Relaxed point defects in AlIn4As5 (I-4m2)

Each is one defect in a periodic cell, named by the atoms that it adds and removes. Nearby atoms may have rearranged, and its site needn't be the most stable one. Unless it was free, the lattice is the bulk crystal's, which may come from another functional.

Si in place of one In atom (Al5As25In19Si, charge -1), loosely relaxed in r2SCAN:
50
Lattice="8.5061 4.253 0 4.253 -8.5061 0 2.1265 2.1265 -15.0672" pbc="T T T"
As 10.642 -4.259 -13.751
As 6.38 -0.01 -13.814
As 10.636 -0.014 -13.801
As 10.639 4.297 -13.805
As 6.376 -4.242 -13.702
In 8.515 -4.254 -12.163
In 4.262 0.005 -12.235
In 8.506 0.001 -12.229
In 12.739 -0.016 -12.174
In 8.54 4.245 -12.208
As 4.259 -2.118 -10.651
As 8.521 -2.106 -10.63
As 12.752 -2.148 -10.626
As 4.277 2.108 -10.634
As 8.544 2.115 -10.643
In 6.385 -6.386 -9.088
In 6.381 -2.121 -9.081
In 6.417 2.133 -9.084
In 10.666 2.12 -9.063
In 10.632 -2.137 -9.05
As 6.441 -4.255 -7.544
As 10.667 -4.261 -7.493
As 2.179 -0.001 -7.526
As 6.388 0.012 -7.532
As 10.693 -0.01 -7.495
In 8.524 -0.007 -5.995
In 8.573 4.252 -5.962
In 8.545 -4.386 -5.908
In 4.346 -4.26 -5.948
In 4.294 0.131 -5.915
As 8.509 -2.15 -4.477
As 4.256 -2.097 -4.457
As 8.465 2.116 -4.437
As 4.391 -6.385 -4.331
As 3.981 2.119 -4.266
In 6.25 2.119 -2.976
In 6.386 -2.158 -2.919
In 2.109 -2.09 -2.926
In 10.638 -2.113 -2.919
Si 5.23 -6.395 -2.036
As 6.39 -4.35 -1.382
As 10.633 -4.266 -1.362
As 6.399 -0.01 -1.356
As 2.161 0.082 -1.378
As 10.616 0.036 -1.348
Al 4.268 -8.412 -0.082
Al 4.257 -4.313 -0.059
Al 8.53 -4.287 -0.041
Al 4.288 0.017 -0.038
Al 8.51 0.024 -0.029

Si in place of one In atom (Al10As50In39Si, charge +1), relaxed in r2SCAN:
100
Lattice="12.7591 -4.253 0 -4.253 -12.7591 0 2.1265 2.1265 -15.0672" pbc="T T T"
Al 6.391 -10.642 -15.052
Al 10.655 -6.364 -15.064
Al 6.367 -2.12 -15.063
Al 10.638 -2.119 -15.062
Al 2.119 -10.637 -15.049
Al 2.118 -6.39 -15.047
As 10.631 -12.758 -13.76
As 6.37 -8.509 -13.755
As 10.634 -8.499 -13.76
As 2.131 -4.25 -13.757
As 6.394 -4.253 -13.761
As 2.128 -0.004 -13.763
As 6.401 -12.773 -13.719
As 2.096 -8.524 -13.719
As 10.661 -4.234 -13.73
As 6.354 0.007 -13.72
In 4.252 -12.766 -12.181
In 8.545 -12.766 -12.155
In -0.044 -8.508 -12.151
In 4.245 -8.507 -12.183
In 8.502 -8.505 -12.198
In 0.002 -4.255 -12.201
In 4.265 -4.26 -12.198
In 8.518 -4.261 -12.187
In 12.801 -4.258 -12.158
In 4.213 -0.004 -12.154
As 4.189 -10.637 -10.637
As 8.468 -10.631 -10.64
As 0.001 -6.372 -10.636
As 4.256 -6.377 -10.639
As 8.507 -6.39 -10.64
As 12.759 -6.392 -10.636
As 4.296 -2.137 -10.638
As 8.573 -2.136 -10.635
As 8.683 -14.893 -10.505
As -0.173 -10.636 -10.503
In 10.615 -10.683 -9.127
Si -2.123 -10.632 -9.089
In 6.332 -10.63 -9.087
In 6.382 -6.382 -9.084
In 10.628 -6.434 -9.085
In 2.134 -6.332 -9.085
In 2.148 -2.082 -9.129
In 6.433 -2.133 -9.084
In 2.084 -10.616 -9.043
In 10.681 -2.148 -9.044
As -2.124 -8.687 -7.67
As 2.133 0.176 -7.675
As 2.143 -12.762 -7.537
As 6.37 -12.761 -7.54
As 10.63 -8.577 -7.538
As 2.137 -8.469 -7.537
As 6.373 -8.51 -7.535
As 6.388 -4.257 -7.534
As 10.629 -4.298 -7.539
As 2.133 -4.19 -7.541
In 4.258 -12.759 -5.962
In 8.505 -12.81 -6.016
In 0.006 -12.715 -6.018
In 0.006 -8.555 -6.013
In 4.258 -8.5 -5.968
In 8.503 -8.525 -5.983
In 0.003 -4.261 -5.991
In 8.506 -4.267 -5.973
In 4.258 -4.246 -5.983
In 12.763 -4.216 -6.019
As 8.527 -10.674 -4.466
As -0.022 -6.41 -4.472
As 0.021 -2.109 -4.478
As 4.234 -2.096 -4.47
As 8.509 -14.893 -4.426
As 0.007 -10.64 -4.419
As 4.259 -10.63 -4.422
As 4.246 -6.372 -4.427
As 8.5 -6.398 -4.431
As 8.501 -2.136 -4.431
In 6.372 -14.889 -2.877
In -2.124 -10.638 -2.869
In 2.14 -10.646 -2.86
In 6.402 -10.642 -2.887
In 10.634 -10.64 -2.884
In 2.105 -6.405 -2.891
In 6.374 -6.373 -2.869
In 10.648 -6.368 -2.907
In 2.126 -2.127 -2.891
In 6.362 -2.116 -2.892
As -2.126 -12.769 -1.311
As 2.123 -12.775 -1.29
As 6.382 -12.764 -1.313
As -2.124 -8.51 -1.309
As 2.119 -8.52 -1.3
As 6.398 -8.508 -1.314
As 10.643 -8.5 -1.336
As 2.123 -4.263 -1.335
As 10.636 -4.259 -1.316
As 6.374 -4.238 -1.306
Al 8.508 -12.751 -0.004
Al 4.262 -8.509 -0.005
Al 0.004 -4.259 -0.015
Al 0.001 0 -0.002
